Relaxed surfaces of Ca3N22 (Cmmm)

Miller indices refer to the conventional cell with roughly a = 7.1 Å, b = 9.8 Å, c = 15.8 Å. A slab's termination, or an adsorbate's site, needn't be the most stable one. Unless it was free, the lattice is the bulk crystal's, which may come from another functional.

A (111) slab (9 Ca and 66 N atoms), relaxed in r2SCAN with the first 37 atoms held:
75
Lattice="5.9858 0 0 2.2277 16.9587 0 0 0 32.5042" pbc="T T F"
Ca 6.334 13.129 11.984
N 5.486 6.906 12.241
N 3.004 3.382 12.759
N 1.347 1.077 13.147
N 4.955 6.581 13.179
N 3.325 4.138 13.523
N 7.116 14.641 13.732
N 0.88 0.743 14.108
N 5.486 12.198 14.076
N 7.437 15.397 14.496
N 4.955 11.872 15.014
Ca 4.107 5.65 15.271
N 1.673 5.854 15.277
N 6.54 5.814 15.393
N 4.889 3.381 15.708
N 5.209 2.314 15.84
N 4.107 7.948 16.068
N 3.552 0.009 16.226
Ca 0 0 16.252
N 4.661 16.95 16.278
N 4.107 9.01 16.436
N 3.004 14.645 16.664
N 3.325 13.578 16.796
N 1.673 11.145 17.111
N 6.54 11.105 17.228
Ca 4.107 11.309 17.233
N 3.258 5.086 17.49
N 0.776 1.562 18.008
N 2.728 4.761 18.428
N 7.333 16.215 18.396
N 1.097 2.318 18.772
N 4.889 12.82 18.981
N 3.258 10.378 19.325
N 6.866 15.882 19.358
N 5.209 13.577 19.745
N 2.728 10.052 20.263
Ca 1.879 3.83 20.52
N 6.898 7.27 6.609
N 6.728 7.349 7.7
N 7.307 13.472 8.521
N 6.973 13.414 9.573
N 4.012 7.501 9.947
N 2.886 7.533 10.062
N 1.13 5.096 10.239
Ca 6.444 7.405 10.158
N 1.555 4.056 10.388
N 4.707 1.828 10.785
N 5.836 1.75 10.778
N 6.374 9.736 10.808
Ca 2.275 1.85 11.1
N 6.342 10.801 11.186
N 5.184 16.448 11.223
N 5.568 15.403 11.409
N 2.785 13 11.931
N 3.912 13.017 11.866
N 4.302 3.939 20.636
N 5.429 3.958 20.568
N 2.633 1.544 21.062
N 3.005 0.492 21.215
N 1.871 6.147 21.31
Ca 5.948 15.105 21.455
N 1.844 7.212 21.688
N 3.515 15.093 21.682
N 2.389 15.156 21.678
N 6.677 12.874 22.093
Ca 1.784 9.529 22.348
N 7.101 11.838 22.261
N 5.341 9.407 22.433
N 4.215 9.439 22.549
N 1.224 3.539 22.931
N 6.104 15.81 23.868
N 0.868 3.492 23.976
N 1.463 9.496 24.806
N 6.187 16.114 24.925
N 1.27 9.52 25.895

A (111) slab (9 Ca and 66 N atoms), relaxed in r2SCAN with the first 31 atoms held:
75
Lattice="5.9858 0 0 2.2277 16.9587 0 0 0 30.5104" pbc="T T F"
N 7.437 15.397 11.984
N 4.955 11.872 12.502
Ca 4.107 5.65 12.759
N 1.673 5.854 12.765
N 6.54 5.814 12.881
N 4.889 3.381 13.196
N 5.209 2.314 13.328
N 4.107 7.948 13.556
Ca 0 0 13.74
N 3.552 0.009 13.714
N 4.661 16.95 13.766
N 4.107 9.01 13.924
N 3.004 14.645 14.152
N 3.325 13.578 14.284
N 1.673 11.145 14.599
N 6.54 11.105 14.716
Ca 4.107 11.309 14.721
N 3.258 5.086 14.978
N 0.776 1.562 15.496
N 2.728 4.761 15.917
N 7.333 16.215 15.884
N 1.097 2.318 16.26
N 4.889 12.82 16.469
N 3.258 10.378 16.813
N 6.866 15.882 16.846
N 5.209 13.577 17.233
N 2.728 10.052 17.751
Ca 1.879 3.83 18.008
N 5.431 4.034 18.014
N 4.312 3.993 18.13
N 2.661 1.561 18.445
N 4.996 7.434 7.78
N 3.867 7.452 7.907
N 2.147 3.913 8.002
N 1.891 5.02 8.004
N 0.247 1.582 8.266
N 5.104 1.644 8.307
Ca 1.432 7.335 8.281
N 7.051 9.669 8.594
N 5.545 16.285 8.624
Ca 2.676 1.657 8.661
N 5.919 15.222 8.734
N 6.814 10.758 8.814
N 4.062 12.954 9.302
N 2.933 12.983 9.35
Ca 6.485 13.019 9.579
N 6.052 6.874 10.101
N 3.296 3.245 10.296
N 1.563 0.954 10.654
N 5.221 6.605 10.824
N 3.474 4.116 10.989
N 7.137 14.609 11.24
N 0.97 0.686 11.571
N 5.533 12.154 11.575
N 2.998 0.497 18.594
N 1.975 6.106 18.85
N 2.41 15.14 19.034
N 3.535 15.134 18.998
Ca 5.964 15.127 18.986
N 1.991 7.175 19.209
N 6.748 12.839 19.478
N 7.125 11.792 19.649
N 5.42 9.382 19.794
N 4.295 9.352 19.903
Ca 1.866 9.483 19.901
N 1.157 3.394 20.369
N 6.793 16.687 20.87
N 5.069 14.379 21.289
N 0.766 3.243 21.39
N 4.933 0.424 21.643
N 6.984 8.184 21.892
N 2.678 10.687 21.979
N 4.641 14.06 22.254
N 6.499 7.558 22.663
N 3.063 11.217 22.867

A (110) slab (6 Ca and 44 N atoms), relaxed in r2SCAN with the first 16 atoms held:
50
Lattice="5.9858 0 0 0 16.0228 0 0 0 26.6554" pbc="T T F"
N 4.889 3.016 11.472
N 4.889 13.007 11.472
N 5.209 2.051 11.946
N 5.209 13.972 11.946
N 3.258 5.211 12.597
N 3.258 10.812 12.597
Ca 0 0 13.093
N 2.434 0 13.121
N 3.552 0 13.066
N 2.728 5.211 13.59
N 2.728 10.812 13.59
N 0.776 2.051 14.241
N 0.776 13.972 14.241
N 1.097 3.016 14.715
N 1.097 13.007 14.715
N 5.105 0 15.362
N 0.617 0 7.601
N 5.468 0 7.694
Ca 3.048 0 8.037
N 3.457 2.271 8.477
N 3.457 13.752 8.477
N 3.746 3.284 8.903
N 3.746 12.738 8.903
N 1.825 0 10.028
N 4.126 7.444 10.088
N 4.126 8.579 10.088
N 0.65 5.208 10.225
N 1.778 5.2 10.192
N 0.65 10.815 10.225
N 1.778 10.823 10.192
Ca 4.196 5.063 10.428
Ca 4.196 10.96 10.428
N 1.093 0 10.888
N 5.391 5.198 15.72
N 5.391 10.825 15.72
Ca 1.841 5.06 15.778
N 4.268 5.178 15.844
N 4.268 10.845 15.844
Ca 1.841 10.962 15.778
N 2.003 7.447 15.911
N 2.003 8.576 15.911
N 4.695 0 16.388
N 2.617 3.168 17.274
N 2.617 12.855 17.274
N 2.964 2.339 17.914
N 2.964 13.684 17.914
N 0.98 5.545 18.113
N 0.98 10.478 18.113
N 0.499 5.825 19.066
N 0.499 10.198 19.066
